Relaxed point defects in PtSe2Rb2 (Immm)

Each is one defect in a periodic cell, named by the atoms that it adds and removes. Nearby atoms may have rearranged, and its site needn't be the most stable one. Unless it was free, the lattice is the bulk crystal's, which may come from another functional.

One Se vacancy (Pt10Rb20Se19, charge -2), relaxed in r2SCAN+rVV10:
49
Lattice="-5.0303 -3.7745 -9.449 5.0303 11.3236 -1.8898 10.0605 0 -7.5592" pbc="T T T"
Se 10.07 6.347 -16.952
Pt 5.049 -3.393 -16.915
Pt 10.047 8.073 -15.208
Se 5.119 2.101 -15.085
Rb 8.159 3.903 -15.14
Se 5.056 5.406 -15.072
Rb 7.149 7.474 -13.261
Rb 3.12 -0.105 -13.228
Rb 6.994 -0.11 -13.177
Pt 5.019 3.743 -13.212
Rb 2.926 7.444 -13.204
Se 10.01 5.677 -12.887
Pt 0.032 0.01 -11.377
Rb 1.868 3.933 -11.361
Se 4.939 2.105 -11.34
Rb 8.019 3.618 -11.277
Se 4.994 5.371 -11.329
Pt 10.068 7.541 -11.26
Se 5.023 -2.082 -11.21
Se 0.015 -1.653 -9.528
Se 10.082 1.624 -9.528
Se -0.022 1.658 -9.503
Pt 4.989 3.734 -9.456
Rb 7.038 7.524 -9.513
Rb 3.017 7.673 -9.49
Rb 13.165 7.667 -9.505
Rb -3.068 -0.107 -9.427
Rb 7.146 -0.096 -9.36
Rb 3.035 0.011 -9.392
Se 10.091 5.904 -9.359
Se 10.075 9.187 -9.365
Se 5.046 9.682 -7.651
Pt -0.011 -0.014 -7.626
Se 5.012 2.121 -7.565
Rb 1.9 3.912 -7.566
Se 5.06 5.362 -7.596
Rb 8.165 3.617 -7.529
Pt 10.11 7.533 -7.508
Se -0.003 1.63 -5.756
Rb 2.86 7.38 -5.824
Rb 7.071 7.419 -5.797
Rb 7.053 0.087 -5.655
Pt 5.057 3.752 -5.683
Rb 3.042 -0.011 -5.629
Se 4.999 9.429 -4.161
Pt 0.001 -0.012 -3.863
Se 5.07 2.133 -3.782
Se 5.073 5.399 -3.814
Rb 2.022 3.686 -3.714

One Se vacancy (Pt10Rb20Se19, charge -1, atomic moments summing to 0.8 μB), loosely relaxed in r2SCAN+rVV10:
49
Lattice="-5.0303 -3.7745 -9.449 5.0303 11.3236 -1.8898 10.0605 0 -7.5592" pbc="T T T"
Se 5.073 2.109 -15.102
Rb 8.129 3.84 -15.141
Se 5.048 5.382 -15.098
Pt 10.054 7.657 -15.119
Rb 3.093 -0.064 -13.226
Rb 7.001 -0.061 -13.201
Pt 5.027 3.745 -13.214
Rb 3.005 7.512 -13.217
Rb 7.054 7.527 -13.246
Se 10.043 5.869 -13.108
Pt 0.013 -0.003 -11.359
Se 5.029 -2.112 -11.293
Se 4.999 2.116 -11.334
Rb 8.08 3.724 -11.329
Rb 1.931 3.857 -11.348
Se 5.024 5.381 -11.337
Pt 10.064 7.569 -11.314
Se -0.004 -1.639 -9.481
Rb -3.064 -0.055 -9.454
Se -0.01 1.633 -9.477
Se 10.074 1.637 -9.482
Pt 5.02 3.753 -9.456
Rb 7.016 7.543 -9.477
Rb 2.982 7.622 -9.464
Rb 13.148 7.625 -9.477
Rb 3.048 -0.005 -9.413
Rb 7.064 -0.041 -9.401
Se 10.076 5.916 -9.424
Se 0.003 6.104 -9.442
Se 10.068 9.18 -9.394
Pt -0.014 -0.005 -7.589
Se 5.022 2.139 -7.561
Rb 8.131 3.692 -7.562
Rb 1.939 3.852 -7.572
Se 5.056 5.383 -7.582
Pt 10.067 0.089 -7.549
Pt 10.083 7.525 -7.542
Se -0.002 -1.63 -5.71
Rb 7.084 0.058 -5.658
Se -0.005 1.634 -5.713
Pt 5.045 3.769 -5.679
Rb 2.996 7.496 -5.736
Rb 7.033 7.5 -5.722
Rb 3.046 -0.007 -5.644
Se 5.031 9.615 -3.932
Pt -0.001 0.012 -3.809
Se 5.047 2.142 -3.791
Rb 1.987 3.752 -3.773
Se 5.06 5.398 -3.793

One Pt vacancy (Pt9Rb20Se20, charge -2), relaxed in r2SCAN+rVV10:
49
Lattice="-5.0303 -3.7745 -9.449 5.0303 11.3236 -1.8898 10.0605 0 -7.5592" pbc="T T T"
Se 5.034 2.173 -15.104
Rb 8.079 3.72 -15.078
Se 5.032 5.442 -15.071
Pt 10.047 7.585 -15.018
Se 5.042 -1.979 -14.887
Rb 3.044 0.053 -13.155
Pt 5 3.793 -13.208
Se 10.021 5.943 -13.151
Rb 2.864 7.54 -13.213
Rb 7.008 7.571 -13.242
Rb 7.044 0.056 -13.13
Pt -0.015 -0.046 -11.384
Rb 8.062 3.822 -11.375
Se 4.997 2.159 -11.324
Rb 1.884 3.872 -11.348
Se 4.971 5.422 -11.322
Pt 10.072 7.576 -11.274
Se 5.036 -2.105 -11.236
Se 10.07 1.741 -9.686
Se -0.036 -1.679 -9.504
Se -0.024 1.6 -9.524
Pt 5.032 3.776 -9.453
Rb 7.021 7.543 -9.484
Rb 2.856 7.563 -9.512
Rb 13.178 7.641 -9.463
Rb -3.114 -0.089 -9.44
Rb 3.043 0.009 -9.421
Rb 7.208 -0.01 -9.393
Se 10.088 5.952 -9.38
Se 10.101 9.229 -9.402
Se -0.006 5.809 -9.213
Se 5.028 9.656 -7.667
Pt -0.007 -0.026 -7.632
Se 5.093 2.131 -7.582
Rb 8.181 3.679 -7.556
Se 5.068 5.392 -7.58
Rb 2.003 3.728 -7.529
Pt 10.08 7.598 -7.521
Se 0.043 1.607 -5.757
Rb 3.02 7.493 -5.775
Rb 3.058 -0.021 -5.663
Rb 7.201 0.011 -5.691
Pt 5.063 3.759 -5.694
Rb 7.021 7.498 -5.749
Se 5.022 9.53 -4.018
Pt 0.019 -0.032 -3.886
Se 5.032 2.109 -3.832
Rb 1.984 3.831 -3.825
Se 5.03 5.379 -3.8

One Pt vacancy (Pt9Rb20Se20, charge -1, atomic moments summing to 0.7 μB), relaxed in r2SCAN+rVV10:
49
Lattice="-5.0303 -3.7745 -9.449 5.0303 11.3236 -1.8898 10.0605 0 -7.5592" pbc="T T T"
Se 5.041 2.171 -15.119
Rb 8.077 3.71 -15.075
Se 5.039 5.426 -15.095
Pt 10.049 7.563 -15.136
Se 5.043 -1.978 -14.923
Rb 3.035 0.069 -13.169
Pt 5.011 3.787 -13.221
Se 10.017 5.949 -13.214
Rb 2.92 7.544 -13.21
Rb 6.989 7.573 -13.236
Rb 7.042 0.075 -13.144
Pt -0.014 -0.033 -11.354
Rb 8.053 3.842 -11.376
Se 5.036 -2.138 -11.314
Se 5.01 2.159 -11.328
Rb 1.921 3.81 -11.348
Se 4.977 5.414 -11.329
Pt 10.062 7.566 -11.327
Se 10.066 1.756 -9.63
Se -0.03 -1.656 -9.464
Se -0.003 1.602 -9.481
Pt 5.032 3.776 -9.452
Rb 2.919 7.563 -9.494
Rb 7.01 7.559 -9.466
Rb 13.15 7.579 -9.461
Rb -3.085 -0.028 -9.444
Rb 3.055 -0.007 -9.438
Rb 7.145 -0.012 -9.41
Se 10.068 5.95 -9.424
Se 10.095 9.207 -9.441
Se -0.001 5.795 -9.274
Pt 0.003 -0.015 -7.578
Se 5.088 2.137 -7.575
Rb 8.143 3.741 -7.556
Se 5.054 5.392 -7.576
Se 5.029 9.689 -7.591
Rb 2.011 3.709 -7.528
Pt 10.079 7.585 -7.549
Rb 3.022 7.476 -5.76
Rb 3.076 -0.022 -5.667
Rb 7.144 0.007 -5.695
Se 0.047 1.602 -5.69
Pt 5.054 3.763 -5.683
Rb 7.029 7.484 -5.736
Se 5.022 9.529 -3.981
Pt 0.016 -0.012 -3.768
Se 5.026 2.126 -3.808
Rb 1.987 3.842 -3.828
Se 5.023 5.381 -3.785

One interstitial Se atom (Pt10Rb20Se21, charge -2), relaxed in r2SCAN+rVV10:
51
Lattice="-5.0303 -3.7745 -9.449 5.0303 11.3236 -1.8898 10.0605 0 -7.5592" pbc="T T T"
Se 4.969 2.123 -15.101
Se 4.957 5.413 -15.106
Se 5.038 -1.944 -15.033
Pt 10.092 7.807 -14.99
Rb 7.907 3.762 -14.819
Rb 3.008 7.567 -13.262
Rb 7.03 7.581 -13.286
Rb 7.047 -0.015 -13.168
Pt 5.035 3.778 -13.213
Se 10.06 6.021 -13.204
Rb 3.029 -0.029 -13.136
Rb 2.164 3.822 -11.627
Pt -0.038 -0.277 -11.434
Rb 8.113 3.855 -11.361
Se 5.101 2.143 -11.319
Se 5.102 5.432 -11.324
Pt 9.982 7.601 -11.288
Se 5.035 -1.97 -11.134
Rb 12.931 7.529 -9.722
Se 10.064 1.786 -9.615
Se -0.021 -1.848 -9.495
Rb -3.118 -0.06 -9.456
Se -0.091 1.176 -9.455
Pt 5.084 3.78 -9.455
Rb 3.001 0.057 -9.381
Rb 7.087 0.071 -9.393
Se 0.028 3.748 -9.43
Se 9.981 5.929 -9.414
Se 0.062 6.344 -9.407
Rb 3.098 7.592 -9.399
Rb 6.984 7.593 -9.405
Se 10.005 9.208 -9.376
Pt 10.092 0.301 -7.581
Se 5.083 2.121 -7.603
Rb 8.109 3.733 -7.568
Se 5.121 5.399 -7.558
Pt -0.039 -0.317 -7.497
Pt 10.011 7.55 -7.52
Se 5.018 9.532 -7.351
Rb 2.173 3.816 -7.222
Rb 2.966 -0.073 -5.699
Rb 7.046 -0.048 -5.712
Se -0.003 1.53 -5.713
Pt 5.116 3.722 -5.684
Rb 3.038 7.526 -5.62
Rb 6.98 7.468 -5.615
Se 5.023 1.963 -3.958
Pt -0.004 0.001 -3.764
Rb 1.993 3.792 -3.781
Se 5.034 5.297 -3.762
Se 5.027 9.793 -3.709

One interstitial Se atom (Pt10Rb20Se21, charge -1, atomic moments summing to 0.8 μB), loosely relaxed in r2SCAN+rVV10:
51
Lattice="-5.0303 -3.7745 -9.449 5.0303 11.3236 -1.8898 10.0605 0 -7.5592" pbc="T T T"
Rb 6.817 -0.111 -17.005
Se 4.977 2.141 -15.103
Se 4.97 5.412 -15.097
Se 5.025 -2.01 -15.039
Pt 10.095 7.748 -14.999
Rb 7.94 3.78 -14.887
Rb 3.022 7.557 -13.259
Rb 7.026 7.567 -13.255
Rb 3.06 -0.015 -13.16
Rb 7.034 -0.015 -13.178
Pt 5.073 3.778 -13.216
Se 10.071 6.013 -13.186
Rb 2.205 3.853 -11.714
Pt -0.055 -0.222 -11.405
Rb 8.128 3.819 -11.356
Se 5.116 2.147 -11.326
Se 5.131 5.42 -11.325
Pt 9.991 7.602 -11.283
Se 4.995 -2.003 -11.164
Rb 12.946 7.542 -9.655
Se 10.038 1.718 -9.572
Se -0.049 -1.804 -9.481
Se -0.343 1.218 -9.466
Rb 7.041 0.037 -9.394
Rb 2.908 0.175 -9.418
Se 0.18 3.662 -9.434
Pt 5.091 3.776 -9.45
Se 9.985 5.937 -9.417
Se 0.072 6.259 -9.391
Rb 3.107 7.561 -9.406
Rb 6.995 7.586 -9.43
Se 9.99 9.216 -9.393
Pt 10.093 0.204 -7.572
Se 5.089 2.129 -7.582
Rb 8.097 3.737 -7.566
Se 5.13 5.397 -7.553
Pt -0.069 -0.232 -7.519
Pt 10.011 7.562 -7.528
Se 5.053 9.578 -7.425
Rb 2.207 3.857 -7.133
Rb 7.045 -0.061 -5.689
Rb 3.016 -0.039 -5.684
Se 0.009 1.545 -5.713
Pt 5.139 3.735 -5.674
Rb 6.986 7.494 -5.668
Rb 3.05 7.568 -5.634
Se 5.078 2.013 -3.907
Pt -0.005 -0.009 -3.776
Se 5.046 5.314 -3.754
Rb 1.986 3.778 -3.719
Se 5.024 9.769 -3.727

One interstitial Rb atom (Pt10Rb21Se20, charge +1), relaxed in r2SCAN+rVV10:
51
Lattice="-5.0303 -3.7745 -9.449 5.0303 11.3236 -1.8898 10.0605 0 -7.5592" pbc="T T T"
Rb 7.515 5.711 -17.016
Pt 10.139 7.532 -15.156
Se 5.342 -2.14 -15.114
Se 4.956 2.074 -15.129
Se 4.941 5.318 -15.134
Rb 8.061 3.353 -14.851
Se 9.958 5.88 -13.304
Rb 6.914 7.516 -13.256
Se 9.93 9.128 -13.258
Pt 4.998 3.714 -13.247
Rb 2.973 7.497 -13.214
Rb 7.03 -0.056 -13.143
Rb 3.066 0.13 -13.126
Rb 1.991 3.707 -11.368
Se 5.038 5.367 -11.392
Pt 9.971 7.484 -11.396
Pt -0.044 0.059 -11.34
Se 5.042 2.138 -11.327
Rb 8.057 3.742 -11.322
Pt 0.077 7.526 -11.295
Se -0.022 -1.574 -9.479
Rb -3.07 -0.022 -9.503
Pt 5.011 3.79 -9.474
Se 9.987 5.864 -9.505
Rb 6.961 7.533 -9.49
Rb 3.3 7.597 -9.485
Se 9.981 9.083 -9.49
Rb 6.917 -0.067 -9.448
Rb 3.011 -0.025 -9.435
Se -0.021 1.646 -9.416
Se 9.935 1.57 -9.408
Se 0.521 5.932 -9.443
Se 4.93 2.153 -7.628
Rb 8.073 3.883 -7.641
Se 5.024 5.379 -7.555
Pt 9.964 7.449 -7.584
Pt -0.004 -0.008 -7.531
Rb 1.97 3.714 -7.495
Se 5.076 9.678 -7.54
Rb 2.994 7.552 -5.755
Rb 3.097 -0.039 -5.675
Pt 4.994 3.741 -5.689
Rb 6.945 7.565 -5.654
Rb 7.227 1.188 -5.645
Se 0.067 1.538 -5.575
Se 5.048 5.376 -3.855
Rb 1.902 3.731 -3.788
Pt -0.032 -0.079 -3.715
Se 4.893 2.179 -3.722
Se 4.909 9.638 -3.692
Rb 3.015 7.151 -2.149

One interstitial Pt atom (Pt11Rb20Se20, charge +2), loosely relaxed in r2SCAN+rVV10:
51
Lattice="-5.0303 -3.7745 -9.449 5.0303 11.3236 -1.8898 10.0605 0 -7.5592" pbc="T T T"
Se 5.048 -2.107 -15.096
Se 4.959 2.153 -15.107
Se 4.952 5.389 -15.102
Pt 10.073 7.58 -15.081
Rb 7.888 3.782 -14.789
Rb 3.077 0.025 -13.209
Rb 6.983 0.032 -13.213
Pt 5.029 3.773 -13.21
Se 10.062 5.95 -13.206
Rb 3.075 7.513 -13.209
Rb 6.98 7.522 -13.214
Se 10.047 9.159 -13.216
Rb 2.17 3.76 -11.631
Pt -0.011 -0.026 -11.336
Se 5.105 2.156 -11.319
Rb 8.11 3.78 -11.266
Se 5.096 5.394 -11.313
Pt 9.984 7.571 -11.321
Rb 12.904 7.556 -9.739
Se -0.018 -1.667 -9.435
Rb -3.115 0.028 -9.424
Rb 3.108 0.001 -9.433
Rb 6.988 -0.024 -9.439
Se -0.001 1.458 -9.423
Se 10.069 1.586 -9.433
Pt -0.001 3.775 -9.429
Pt 5.078 3.765 -9.432
Se 9.984 5.95 -9.436
Se 0 6.092 -9.428
Rb 3.115 7.521 -9.437
Rb 6.979 7.558 -9.428
Se 9.983 9.191 -9.419
Pt 10.059 0.025 -7.555
Se 5.114 2.132 -7.551
Pt 0 -0.031 -7.523
Rb 8.114 3.766 -7.547
Se 5.109 5.371 -7.538
Pt 10.012 7.555 -7.541
Rb 2.188 3.763 -7.23
Se 0.007 1.613 -5.651
Rb 3.081 7.537 -5.704
Rb 6.976 7.542 -5.705
Se -0.01 -1.593 -5.648
Rb 3.072 0.023 -5.646
Rb 6.953 0.001 -5.644
Pt 5.105 3.754 -5.649
Pt -0.003 -0.002 -3.762
Se 5.04 2.168 -3.752
Se 5.024 5.375 -3.766
Se 5.022 9.707 -3.761
Rb 1.946 3.786 -3.708

One interstitial Pt atom (Pt11Rb20Se20, charge +1, atomic moments summing to 0.8 μB), loosely relaxed in r2SCAN+rVV10:
51
Lattice="-5.0303 -3.7745 -9.449 5.0303 11.3236 -1.8898 10.0605 0 -7.5592" pbc="T T T"
Se 5.049 -2.096 -15.097
Se 4.955 2.152 -15.104
Se 4.951 5.402 -15.098
Pt 10.071 7.601 -15.073
Rb 7.887 3.789 -14.798
Rb 3.063 0.004 -13.203
Rb 6.993 0.02 -13.211
Pt 5.028 3.774 -13.209
Se 10.063 5.962 -13.206
Rb 3.065 7.526 -13.211
Rb 6.993 7.543 -13.22
Rb 2.169 3.756 -11.619
Se 5.032 -2.132 -11.308
Pt -0.009 -0.054 -11.346
Se 5.107 2.143 -11.323
Rb 8.11 3.775 -11.274
Se 5.103 5.396 -11.315
Pt 9.988 7.575 -11.318
Rb 12.905 7.549 -9.73
Se -0.019 -1.681 -9.433
Rb -3.093 0.041 -9.423
Rb 3.096 0.004 -9.437
Rb 7.007 -0.005 -9.43
Se 0.024 1.447 -9.432
Se 10.081 1.624 -9.445
Pt -0.002 3.775 -9.427
Pt 5.08 3.764 -9.433
Se 9.981 5.937 -9.435
Se -0.024 6.102 -9.431
Rb 3.093 7.508 -9.437
Rb 6.983 7.554 -9.422
Se 9.984 9.193 -9.418
Pt 10.063 0.05 -7.563
Se 5.108 2.131 -7.552
Pt -0.003 -0.049 -7.519
Rb 8.107 3.768 -7.547
Se 5.108 5.383 -7.538
Pt 10.01 7.556 -7.54
Se 5.008 9.701 -7.526
Rb 2.186 3.77 -7.239
Se 0.005 1.603 -5.656
Pt 5.1 3.75 -5.651
Rb 3.074 7.543 -5.697
Rb 6.978 7.547 -5.698
Rb 3.053 0.003 -5.65
Rb 6.964 -0.005 -5.643
Pt -0.001 -0.001 -3.759
Se 5.026 2.131 -3.773
Se 5.025 5.361 -3.762
Se 5.024 9.717 -3.753
Rb 1.956 3.779 -3.715

Se in place of one Rb atom (Pt10Rb19Se21, charge +1), relaxed in r2SCAN+rVV10:
50
Lattice="-5.0303 -3.7745 -9.449 5.0303 11.3236 -1.8898 10.0605 0 -7.5592" pbc="T T T"
Pt 5.026 -3.679 -16.954
Rb 8.072 3.69 -15.166
Se 5.027 5.378 -15.15
Pt 10.044 7.468 -15.087
Se 5.025 -2.159 -15.011
Se 4.98 2.172 -15.039
Rb 7.073 0.052 -13.54
Se 10.088 5.786 -13.256
Pt 5.011 3.826 -13.207
Rb 6.991 7.492 -13.224
Rb 3.107 -0.037 -13.116
Se 10.059 8.994 -13.137
Rb 8.029 3.761 -11.391
Rb -1.961 -3.619 -11.299
Pt 0.058 -0.011 -11.328
Se 5.036 2.178 -11.349
Rb 1.99 3.791 -11.349
Se 5.021 5.448 -11.303
Pt 10.142 7.323 -11.316
Rb 6.924 -0.048 -9.516
Se -0.015 5.95 -9.498
Se 10.099 9.024 -9.477
Se 0.027 -1.597 -9.422
Rb 3.07 0.004 -9.441
Se 0 1.574 -9.438
Pt 5.045 3.79 -9.447
Rb 6.921 7.631 -9.401
Rb 3.059 7.664 -9.428
Se 9.857 1.707 -9.333
Se 9.86 5.826 -9.327
Se 11.167 3.833 -8.557
Rb 2.007 3.781 -7.669
Se 5.031 2.152 -7.574
Se 5.018 5.409 -7.555
Pt 0.065 0.013 -7.533
Pt 10.041 7.468 -7.513
Rb 8 3.765 -7.322
Rb 3.142 0.013 -5.701
Rb 6.993 -0.019 -5.705
Se 0.098 1.704 -5.689
Pt 5.077 3.771 -5.67
Rb 3.107 7.527 -5.661
Rb 6.988 7.574 -5.619
Se 0.048 -1.493 -5.539
Rb 2.169 3.767 -4.03
Se 5.128 2.141 -3.785
Se 5.133 5.389 -3.777
Se 5.035 9.832 -3.766
Pt 0.097 0.193 -3.737
Rb 3.069 7.368 -1.873

Se in place of one Rb atom (Pt10Rb19Se21, charge -1), loosely relaxed in r2SCAN+rVV10:
50
Lattice="-5.0303 -3.7745 -9.449 5.0303 11.3236 -1.8898 10.0605 0 -7.5592" pbc="T T T"
Se 4.818 -2.291 -15.117
Se 4.984 2.257 -15.142
Rb 8.065 3.677 -15.097
Se 5.028 5.481 -15.135
Pt 9.957 7.448 -15.114
Rb 7.051 -0.077 -13.756
Rb 3.113 0.062 -13.269
Pt 5.003 3.869 -13.252
Rb 2.902 7.429 -13.3
Se 10.035 5.893 -13.155
Rb 6.979 7.576 -13.241
Se 4.993 -2.161 -11.423
Se 5.049 2.222 -11.395
Rb 1.992 3.861 -11.37
Pt 9.997 7.602 -11.351
Pt 0.203 0.195 -11.333
Rb 8.076 3.776 -11.313
Se 5.028 5.477 -11.336
Rb 6.899 -0.049 -9.589
Rb 3.185 0.116 -9.492
Pt 5.055 3.827 -9.464
Rb 6.952 7.609 -9.486
Se 9.986 9.244 -9.483
Se -2.386 -1.284 -9.448
Se -0.005 -1.329 -9.449
Se 9.838 1.497 -9.422
Se 0.241 1.807 -9.417
Se -0.123 5.803 -9.422
Se 9.952 6.011 -9.448
Rb 2.915 7.415 -9.381
Rb 13.039 7.438 -9.407
Pt 14.897 11.186 -9.442
Se 5.096 2.211 -7.572
Se 5.094 5.428 -7.56
Pt 9.995 7.643 -7.581
Pt 0.195 0.168 -7.54
Rb 8.219 3.789 -7.549
Rb 2.026 3.836 -7.374
Se 0.056 -1.583 -5.752
Rb 6.903 -0.023 -5.715
Pt 5.083 3.826 -5.658
Rb 2.998 7.555 -5.728
Rb 6.994 7.631 -5.718
Rb 3.102 0.119 -5.646
Se 0.072 1.682 -5.554
Pt -0.082 -0.052 -3.788
Se 5.086 5.501 -3.83
Se 4.877 9.604 -3.813
Se 5.092 2.253 -3.718
Rb 2.016 3.719 -3.237

Se in place of one Rb atom (Pt10Rb19Se21, charge -3), relaxed in r2SCAN+rVV10:
50
Lattice="-5.0303 -3.7745 -9.449 5.0303 11.3236 -1.8898 10.0605 0 -7.5592" pbc="T T T"
Rb 8.025 3.434 -15.232
Se 4.896 -2.325 -15.098
Se 4.912 2.31 -15.077
Se 4.931 5.523 -15.108
Pt 9.96 7.39 -15.128
Rb 6.993 0.009 -13.66
Rb 3.066 0.028 -13.287
Rb 7.025 7.514 -13.26
Pt 4.929 3.929 -13.222
Se 10.018 5.841 -13.125
Se 5.03 -2.151 -11.501
Se 5.034 2.214 -11.404
Rb 1.999 3.827 -11.363
Pt 9.976 7.633 -11.367
Pt 0.178 0.035 -11.339
Rb 8.06 3.76 -11.313
Se 5.003 5.524 -11.253
Rb -2.067 -3.462 -11.215
Rb 2.947 7.917 -9.652
Rb 6.92 -0.064 -9.575
Se 0.338 -1.585 -9.485
Rb 3.241 0.005 -9.521
Se 9.91 1.459 -9.486
Pt 5.057 3.797 -9.458
Se -0.095 5.773 -9.454
Se 9.967 6.058 -9.474
Se 10.048 9.242 -9.471
Pt 14.942 11.187 -9.459
Se -3.051 0.036 -9.439
Se 0.39 1.636 -9.439
Rb 6.994 7.589 -9.434
Pt 0.157 0.001 -7.59
Se 5.111 2.16 -7.584
Rb 8.411 3.77 -7.558
Se 5.06 5.406 -7.577
Pt 9.963 7.658 -7.557
Se 5.007 9.63 -7.646
Rb 1.995 3.796 -7.422
Rb 6.942 -0.056 -5.693
Rb 3.009 0.052 -5.684
Pt 5.071 3.784 -5.689
Rb 2.982 7.508 -5.722
Rb 6.938 7.62 -5.695
Se -0.014 1.58 -5.617
Pt -0.127 -0.14 -3.795
Se 5.051 2.17 -3.79
Se 5.052 5.418 -3.814
Se 4.892 9.566 -3.783
Rb 1.976 3.742 -3.322
Rb 2.997 7.143 -1.725

Se in place of one Rb atom (Pt10Rb19Se21, charge -2, atomic moments summing to 0.6 μB), relaxed in r2SCAN+rVV10:
50
Lattice="-5.0303 -3.7745 -9.449 5.0303 11.3236 -1.8898 10.0605 0 -7.5592" pbc="T T T"
Se 6.637 0.035 -17.032
Rb 8.044 3.555 -15.175
Se 4.961 -2.281 -15.139
Se 4.925 2.311 -15.08
Se 4.969 5.528 -15.106
Pt 10.017 7.439 -15.136
Rb 7.016 0.004 -13.644
Rb 3.087 0.015 -13.279
Pt 4.97 3.924 -13.227
Se 10.043 5.872 -13.154
Rb 7.032 7.535 -13.24
Se 5.042 -2.165 -11.45
Pt 0.148 0.023 -11.353
Se 5.044 2.219 -11.402
Rb -2.043 -3.584 -11.262
Rb 2.005 3.806 -11.348
Rb 8.089 3.764 -11.312
Se 5.031 5.501 -11.269
Pt 10.045 7.601 -11.346
Rb 6.945 -0.04 -9.579
Rb 2.992 7.716 -9.558
Se 0.204 -1.587 -9.481
Rb 3.18 0.012 -9.511
Se 9.947 1.465 -9.487
Se 0.245 1.626 -9.451
Pt 5.042 3.797 -9.455
Se 10.083 9.235 -9.478
Pt 14.982 11.193 -9.464
Se -0.05 5.805 -9.443
Se 10.018 6.028 -9.421
Rb 13.097 7.331 -9.369
Rb 7.015 7.587 -9.449
Pt 0.134 -0.001 -7.583
Se 5.062 2.157 -7.578
Rb 8.216 3.768 -7.563
Se 5.028 5.402 -7.566
Se 5.021 9.631 -7.646
Pt 9.982 7.67 -7.547
Rb 1.976 3.764 -7.439
Rb 3.03 0.031 -5.687
Rb 6.977 -0.033 -5.7
Pt 5.044 3.779 -5.675
Rb 3.015 7.522 -5.715
Rb 6.945 7.613 -5.696
Se 0.003 1.573 -5.616
Pt -0.084 -0.138 -3.794
Se 5.066 2.155 -3.793
Se 5.062 5.416 -3.808
Se 4.934 9.575 -3.785
Rb 1.996 3.743 -3.387

Se in place of one Pt atom (Pt9Rb20Se21, charge -2), loosely relaxed in r2SCAN+rVV10:
50
Lattice="-5.0303 -3.7745 -9.449 5.0303 11.3236 -1.8898 10.0605 0 -7.5592" pbc="T T T"
Se 5.017 2.151 -15.07
Rb 7.992 3.684 -15.077
Se 5.011 5.451 -15.024
Se 5.047 -1.914 -14.792
Pt 10.018 7.746 -14.834
Pt 5.003 3.781 -13.183
Rb 2.792 7.495 -13.179
Rb 6.967 7.621 -13.232
Rb 3.032 0.066 -13.099
Rb 7.058 0.085 -13.087
Se 9.961 6.045 -13.034
Pt -0.041 0.02 -11.428
Rb 1.985 3.689 -11.44
Rb 8.048 3.852 -11.374
Se 5.052 2.135 -11.305
Se 4.965 5.414 -11.307
Se 0.001 6.27 -11.29
Pt 10.014 7.661 -11.171
Se 5.023 -1.958 -11.071
Se 10.086 1.788 -9.769
Se -0.076 -1.616 -9.559
Se -0.057 1.679 -9.581
Rb 13.048 7.493 -9.552
Rb 2.805 7.578 -9.57
Pt 5.067 3.76 -9.451
Rb 6.978 7.592 -9.52
Rb -3.149 -0.081 -9.442
Rb 7.286 -0.024 -9.315
Rb 3.017 0.06 -9.344
Se 9.997 5.972 -9.333
Se 10.071 9.283 -9.29
Se 0.044 5.847 -8.76
Pt -0.03 0.051 -7.708
Se 5.163 2.115 -7.572
Rb 2.126 3.625 -7.583
Se 5.089 5.391 -7.608
Rb 8.202 3.648 -7.543
Pt 10.056 7.605 -7.466
Se -0.011 -1.596 -5.872
Se 0.051 1.718 -5.866
Rb 2.955 7.425 -5.891
Rb 7.064 7.433 -5.841
Rb 7.266 -0.014 -5.666
Pt 5.082 3.768 -5.712
Rb 3.058 0.021 -5.615
Se 4.999 9.514 -4.398
Pt 0.025 0.073 -4.03
Rb 1.974 3.869 -3.864
Se 5.014 5.42 -3.866
Se 5.024 2.14 -3.835

Se in place of one Pt atom (Pt9Rb20Se21, charge -1, atomic moments summing to 0.7 μB), relaxed in r2SCAN+rVV10:
50
Lattice="-5.0303 -3.7745 -9.449 5.0303 11.3236 -1.8898 10.0605 0 -7.5592" pbc="T T T"
Se 5.037 2.156 -15.085
Rb 8.014 3.698 -15.079
Se 5.032 5.436 -15.053
Pt 10.079 7.714 -14.922
Se 5.072 -1.901 -14.809
Pt 5.008 3.784 -13.195
Rb 2.906 7.563 -13.216
Rb 6.985 7.606 -13.229
Rb 3.04 0.074 -13.131
Rb 7.052 0.087 -13.103
Se 10.004 6.003 -13.099
Pt -0.027 0.041 -11.405
Rb 1.956 3.744 -11.401
Rb 8.049 3.847 -11.367
Se 5.031 2.144 -11.316
Se 4.959 5.422 -11.321
Se -0.296 6.241 -11.292
Pt 10.015 7.619 -11.221
Se 5.022 -2.014 -11.131
Se 10.113 1.8 -9.745
Rb 2.88 7.614 -9.551
Se -0.048 -1.593 -9.533
Se -0.034 1.676 -9.53
Pt 5.041 3.772 -9.46
Rb 12.988 7.324 -9.528
Rb 6.974 7.587 -9.514
Rb -3.133 -0.054 -9.438
Rb 7.205 0.026 -9.377
Rb 3.031 0.052 -9.377
Se 9.951 5.949 -9.362
Se 10.073 9.246 -9.346
Se 0.069 5.839 -8.848
Pt -0.008 0.046 -7.657
Se 5.13 2.136 -7.573
Se 5.062 5.398 -7.602
Rb 2.097 3.636 -7.532
Rb 8.184 3.661 -7.539
Pt 10.05 7.591 -7.498
Se 0.008 -1.609 -5.818
Se 0.03 1.692 -5.805
Rb 7.078 7.425 -5.841
Rb 2.996 7.467 -5.824
Pt 5.067 3.783 -5.702
Rb 3.074 0.014 -5.638
Rb 7.174 0.033 -5.634
Se 5.085 9.53 -4.317
Pt 0.057 0.061 -3.947
Se 5.031 5.433 -3.851
Se 5.024 2.164 -3.815
Rb 1.981 3.868 -3.843
